Relaxed structures from a DFT study of CH2CHCHCH2 adsorbed on Si-terminated C54-TiSi2(111)

They can include metastable forms and reference structures, such as a clean host or a free molecule. Learned potentials proposed many of the starting structures, and made any amorphous part.

A slab (C4H6Si48Ti24), relaxed in rev-vdW-DF2 with the first 30 atoms held:
82
Lattice="11.8869 0 0 -3.2621 11.4608 0 0 0 22.5" pbc="T T F"
Si 0.07 2.651 6
Si 6.014 2.651 6
Si 2.945 6.471 6
Si 8.889 6.471 6
Si -0.123 10.292 6
Si 5.82 10.292 6
Si 3.042 1.896 6.934
Si 8.986 1.896 6.934
Si -0.026 5.716 6.934
Si 5.917 5.716 6.934
Si 2.849 9.536 6.934
Si 8.792 9.536 6.934
Ti 5.072 0.384 7.256
Ti 11.016 0.384 7.256
Ti 2.004 4.204 7.256
Ti 7.947 4.204 7.256
Ti -1.065 8.024 7.256
Ti 4.879 8.024 7.256
Ti -0.968 3.448 8.19
Ti 4.975 3.448 8.19
Ti 1.907 7.269 8.19
Ti 7.85 7.269 8.19
Ti -1.162 11.089 8.19
Ti 4.782 11.089 8.19
Si 1.062 1.936 8.512
Si 7.005 1.936 8.512
Si 3.937 5.757 8.512
Si 9.88 5.757 8.512
Si 0.868 9.577 8.512
Si 6.812 9.577 8.512
Si 3.997 1.203 9.45
Si 9.945 1.218 9.46
Si 0.937 5.029 9.462
Si 6.858 5.032 9.454
Si -2.146 8.841 9.455
Si 3.809 8.845 9.459
Si 2.933 3.45 9.723
Si 8.852 3.463 9.748
Si -0.142 7.265 9.733
Si 5.804 7.279 9.723
Si 2.732 11.084 9.722
Si 8.675 11.09 9.733
Si -0.022 2.713 10.547
Si 2.838 6.516 10.548
Si -0.252 10.327 10.546
Si 5.898 2.725 10.59
Si 8.748 6.518 10.576
Si 5.708 10.34 10.55
Ti 2.012 1.187 11.129
Ti 7.937 1.189 11.142
Ti -1.073 5.01 11.137
Ti 4.882 5.013 11.125
Ti 1.809 8.81 11.128
Ti 7.746 8.823 11.105
Ti 4.92 0.393 11.875
Ti 10.896 0.436 11.904
Ti 1.906 4.239 11.907
Ti -1.217 8.056 11.893
Ti 4.776 8.063 11.906
Ti 7.807 4.229 11.995
Si 3.971 2.748 12.243
Si 9.811 2.734 12.19
Si 3.643 10.362 12.242
Si 0.761 6.546 12.265
Si 6.838 6.58 12.253
Si -2.307 10.375 12.258
Si 0.247 2.568 12.913
Si 3.104 6.416 12.908
Si 0.022 10.202 12.912
Si 5.977 10.238 12.914
Si 6.262 2.277 13.036
Si 9.171 6.331 13.069
C 7.267 4.006 14.83
C 6.726 2.615 14.868
H 9.319 3.5 14.909
C 8.595 4.321 14.856
H 6.531 4.817 14.865
C 9.143 5.702 14.906
H 7.484 1.876 15.174
H 10.159 5.735 15.323
H 5.842 2.52 15.516
H 8.497 6.393 15.472

A slab (C4H6Si48Ti24), relaxed in rev-vdW-DF2 with the first 30 atoms held:
82
Lattice="11.8869 0 0 -3.2621 11.4608 0 0 0 22.5" pbc="T T F"
Si 0.07 2.651 6
Si 6.014 2.651 6
Si 2.945 6.471 6
Si 8.889 6.471 6
Si -0.123 10.292 6
Si 5.82 10.292 6
Si 3.042 1.896 6.934
Si 8.986 1.896 6.934
Si -0.026 5.716 6.934
Si 5.917 5.716 6.934
Si 2.849 9.536 6.934
Si 8.792 9.536 6.934
Ti 5.072 0.384 7.256
Ti 11.016 0.384 7.256
Ti 2.004 4.204 7.256
Ti 7.947 4.204 7.256
Ti -1.065 8.024 7.256
Ti 4.879 8.024 7.256
Ti -0.968 3.448 8.19
Ti 4.975 3.448 8.19
Ti 1.907 7.269 8.19
Ti 7.85 7.269 8.19
Ti -1.162 11.089 8.19
Ti 4.782 11.089 8.19
Si 1.062 1.936 8.512
Si 7.005 1.936 8.512
Si 3.937 5.757 8.512
Si 9.88 5.757 8.512
Si 0.868 9.577 8.512
Si 6.812 9.577 8.512
Si 3.998 1.204 9.452
Si 9.945 1.216 9.461
Si 0.934 5.029 9.464
Si 6.859 5.035 9.454
Si -2.145 8.844 9.456
Si 3.808 8.846 9.458
Si 2.931 3.452 9.725
Si 8.852 3.46 9.743
Si -0.141 7.266 9.733
Si 5.802 7.28 9.721
Si 2.731 11.084 9.724
Si 8.676 11.091 9.734
Si -0.027 2.714 10.549
Si 2.84 6.515 10.55
Si -0.249 10.33 10.545
Si 5.894 2.72 10.584
Si 8.751 6.523 10.572
Si 5.708 10.337 10.551
Ti 2.009 1.187 11.13
Ti 7.933 1.184 11.136
Ti -1.079 5.011 11.148
Ti 4.886 5.013 11.134
Ti 1.81 8.812 11.128
Ti 7.751 8.824 11.116
Ti 4.929 0.406 11.879
Ti 10.895 0.436 11.904
Ti 1.9 4.24 11.909
Ti -1.213 8.062 11.893
Ti 4.771 8.064 11.906
Ti 7.809 4.24 11.98
Si 3.955 2.748 12.242
Si 9.801 2.728 12.187
Si 6.835 6.582 12.237
Si 3.642 10.365 12.245
Si 0.761 6.55 12.267
Si -2.304 10.381 12.262
Si 0.24 2.569 12.914
Si 3.101 6.415 12.91
Si 0.026 10.213 12.91
Si 5.974 10.242 12.915
Si 6.253 2.328 13.035
Si 9.171 6.338 13.068
C 6.738 2.608 14.886
H 8.925 2.961 14.87
C 7.954 3.47 14.88
C 9.12 5.717 14.913
C 7.934 4.828 14.954
H 6.958 5.321 15.049
H 10.065 5.184 15.099
H 6.914 1.631 15.361
H 5.882 3.097 15.377
H 9.039 6.573 15.599

A slab (C4H6Si48Ti24), relaxed in rev-vdW-DF2 with the first 30 atoms held:
82
Lattice="11.8869 0 0 -3.2621 11.4608 0 0 0 22.5" pbc="T T F"
Si 0.07 2.651 6
Si 6.014 2.651 6
Si 2.945 6.471 6
Si 8.889 6.471 6
Si -0.123 10.292 6
Si 5.82 10.292 6
Si 3.042 1.896 6.934
Si 8.986 1.896 6.934
Si -0.026 5.716 6.934
Si 5.917 5.716 6.934
Si 2.849 9.536 6.934
Si 8.792 9.536 6.934
Ti 5.072 0.384 7.256
Ti 11.016 0.384 7.256
Ti 2.004 4.204 7.256
Ti 7.947 4.204 7.256
Ti -1.065 8.024 7.256
Ti 4.879 8.024 7.256
Ti -0.968 3.448 8.19
Ti 4.975 3.448 8.19
Ti 1.907 7.269 8.19
Ti 7.85 7.269 8.19
Ti -1.162 11.089 8.19
Ti 4.782 11.089 8.19
Si 1.062 1.936 8.512
Si 7.005 1.936 8.512
Si 3.937 5.757 8.512
Si 9.88 5.757 8.512
Si 0.868 9.577 8.512
Si 6.812 9.577 8.512
Si 9.955 1.215 9.449
Si 3.796 8.855 9.448
Si 4.007 1.205 9.457
Si 0.934 5.018 9.468
Si 6.868 5.024 9.454
Si -2.13 8.842 9.457
Si 2.934 3.436 9.733
Si 8.853 3.453 9.748
Si -0.143 7.265 9.734
Si 5.783 7.28 9.7
Si 2.728 11.101 9.724
Si 8.675 11.082 9.73
Si -0.04 2.694 10.54
Si 2.809 6.534 10.535
Si 8.777 6.515 10.537
Si -0.248 10.337 10.541
Si 5.706 10.333 10.532
Si 5.91 2.722 10.68
Ti 4.836 5.024 11.044
Ti 2.001 1.18 11.123
Ti 7.961 1.183 11.098
Ti -1.081 4.991 11.149
Ti 1.793 8.824 11.123
Ti 7.753 8.824 11.104
Ti 4.953 0.438 11.899
Ti 10.877 0.438 11.892
Ti 1.916 4.239 11.911
Ti -1.199 8.067 11.905
Ti 4.734 8.08 11.886
Ti 7.737 4.211 11.977
Si 6.712 6.598 12.144
Si 3.967 2.741 12.217
Si 0.77 6.546 12.244
Si 3.637 10.368 12.216
Si 9.745 2.717 12.268
Si -2.309 10.386 12.261
Si 0.196 2.617 12.9
Si 3.121 6.389 12.889
Si 9.029 6.395 12.894
Si 0.03 10.238 12.901
Si 5.986 10.205 12.885
Si 6.539 1.951 13.344
H 6.558 4.723 13.628
C 6.578 3.743 14.176
H 5.571 3.799 14.639
H 8.009 0.406 14.803
C 7.362 1.282 14.967
C 7.685 3.671 15.182
H 6.527 0.935 15.609
C 8.074 2.445 15.574
H 8.135 4.59 15.567
H 8.887 2.298 16.291

A slab (C4H6Si48Ti24), relaxed in rev-vdW-DF2 with the first 30 atoms held:
82
Lattice="11.8869 0 0 -3.2621 11.4608 0 0 0 22.5" pbc="T T F"
Si 0.07 2.651 6
Si 6.014 2.651 6
Si 2.945 6.471 6
Si 8.889 6.471 6
Si -0.123 10.292 6
Si 5.82 10.292 6
Si 3.042 1.896 6.934
Si 8.986 1.896 6.934
Si -0.026 5.716 6.934
Si 5.917 5.716 6.934
Si 2.849 9.536 6.934
Si 8.792 9.536 6.934
Ti 5.072 0.384 7.256
Ti 11.016 0.384 7.256
Ti 2.004 4.204 7.256
Ti 7.947 4.204 7.256
Ti -1.065 8.024 7.256
Ti 4.879 8.024 7.256
Ti -0.968 3.448 8.19
Ti 4.975 3.448 8.19
Ti 1.907 7.269 8.19
Ti 7.85 7.269 8.19
Ti -1.162 11.089 8.19
Ti 4.782 11.089 8.19
Si 1.062 1.936 8.512
Si 7.005 1.936 8.512
Si 3.937 5.757 8.512
Si 9.88 5.757 8.512
Si 0.868 9.577 8.512
Si 6.812 9.577 8.512
Si 3.99 1.211 9.448
Si 6.851 5.033 9.444
Si 9.942 1.215 9.478
Si 0.928 5.031 9.46
Si -2.137 8.845 9.464
Si 3.805 8.855 9.458
Si 2.928 3.459 9.718
Si -0.144 7.271 9.737
Si 5.796 7.278 9.739
Si 2.724 11.091 9.725
Si 8.672 11.089 9.734
Si 8.841 3.457 9.756
Si -0.024 2.7 10.489
Si 2.838 6.526 10.546
Si 8.762 6.498 10.525
Si -0.246 10.338 10.545
Si 5.698 10.35 10.543
Si 5.881 2.71 10.579
Ti 2.001 1.192 11.127
Ti 4.875 5.003 11.114
Ti 1.803 8.825 11.129
Ti 7.737 8.813 11.131
Ti 7.934 1.209 11.159
Ti -1.065 4.984 11.152
Ti 4.921 0.44 11.873
Ti 10.883 0.459 11.897
Ti 7.755 4.23 11.93
Ti 1.904 4.27 11.889
Ti -1.189 8.09 11.898
Ti 4.731 8.103 11.902
Si 3.928 2.76 12.237
Si -2.325 10.385 12.246
Si 0.751 6.559 12.26
Si 6.663 6.564 12.281
Si 3.622 10.408 12.259
Si 9.67 2.707 12.595
Si 0.197 2.625 12.811
Si 3.092 6.433 12.908
Si 8.992 6.468 12.866
Si 0.014 10.254 12.912
Si 5.958 10.264 12.9
Si 6.198 2.451 13.1
C 9.185 3.244 14.466
H 8.369 3.991 14.503
H 10.093 3.737 14.845
C 8.837 1.981 15.14
C 6.372 2.38 15.053
H 9.665 1.306 15.377
C 7.568 1.566 15.369
H 5.444 1.941 15.445
H 6.446 3.422 15.403
H 7.407 0.556 15.756

A slab (C4H6Si48Ti24), relaxed in rev-vdW-DF2 with the first 30 atoms held:
82
Lattice="11.8869 0 0 -3.2621 11.4608 0 0 0 22.5" pbc="T T F"
Si 0.07 2.651 6
Si 6.014 2.651 6
Si 2.945 6.471 6
Si 8.889 6.471 6
Si -0.123 10.292 6
Si 5.82 10.292 6
Si 3.042 1.896 6.934
Si 8.986 1.896 6.934
Si -0.026 5.716 6.934
Si 5.917 5.716 6.934
Si 2.849 9.536 6.934
Si 8.792 9.536 6.934
Ti 5.072 0.384 7.256
Ti 11.016 0.384 7.256
Ti 2.004 4.204 7.256
Ti 7.947 4.204 7.256
Ti -1.065 8.024 7.256
Ti 4.879 8.024 7.256
Ti -0.968 3.448 8.19
Ti 4.975 3.448 8.19
Ti 1.907 7.269 8.19
Ti 7.85 7.269 8.19
Ti -1.162 11.089 8.19
Ti 4.782 11.089 8.19
Si 1.062 1.936 8.512
Si 7.005 1.936 8.512
Si 3.937 5.757 8.512
Si 9.88 5.757 8.512
Si 0.868 9.577 8.512
Si 6.812 9.577 8.512
Si 0.922 5.031 9.445
Si 3.997 1.215 9.455
Si 9.947 1.203 9.46
Si 6.867 5.037 9.482
Si -2.148 8.848 9.468
Si 3.78 8.855 9.45
Si 8.863 3.442 9.724
Si 2.92 3.455 9.72
Si -0.143 7.279 9.712
Si 2.723 11.101 9.734
Si 8.678 11.091 9.736
Si 5.776 7.289 9.779
Si -0.052 2.694 10.548
Si 5.886 2.716 10.548
Si 8.788 6.514 10.472
Si -0.234 10.343 10.547
Si 5.683 10.315 10.518
Si 2.826 6.544 10.579
Ti 1.998 1.182 11.128
Ti 7.931 1.181 11.112
Ti -1.071 5.009 11.117
Ti 1.805 8.829 11.12
Ti 4.876 5.054 11.195
Ti 7.735 8.787 11.195
Ti 4.918 0.466 11.898
Ti 10.899 0.452 11.891
Ti 1.84 4.236 11.867
Ti 7.82 4.267 11.888
Ti -1.154 8.093 11.887
Ti 4.685 8.082 11.981
Si 9.763 2.744 12.235
Si 0.86 6.574 12.213
Si 3.819 2.764 12.251
Si -2.32 10.374 12.264
Si 3.598 10.414 12.271
Si 6.601 6.45 12.751
Si 9.02 6.452 12.775
Si 5.931 10.328 12.848
Si 0.207 2.602 12.921
Si 6.155 2.621 12.909
Si 0.025 10.258 12.91
Si 3.119 6.162 13.053
C 6.354 6.675 14.682
C 5.445 7.837 14.847
C 3.306 6.509 14.932
C 4.088 7.777 14.936
H 5.922 8.816 14.947
H 3.528 8.712 15.027
H 5.935 5.732 15.068
H 7.327 6.849 15.164
H 3.829 5.669 15.416
H 2.309 6.621 15.379
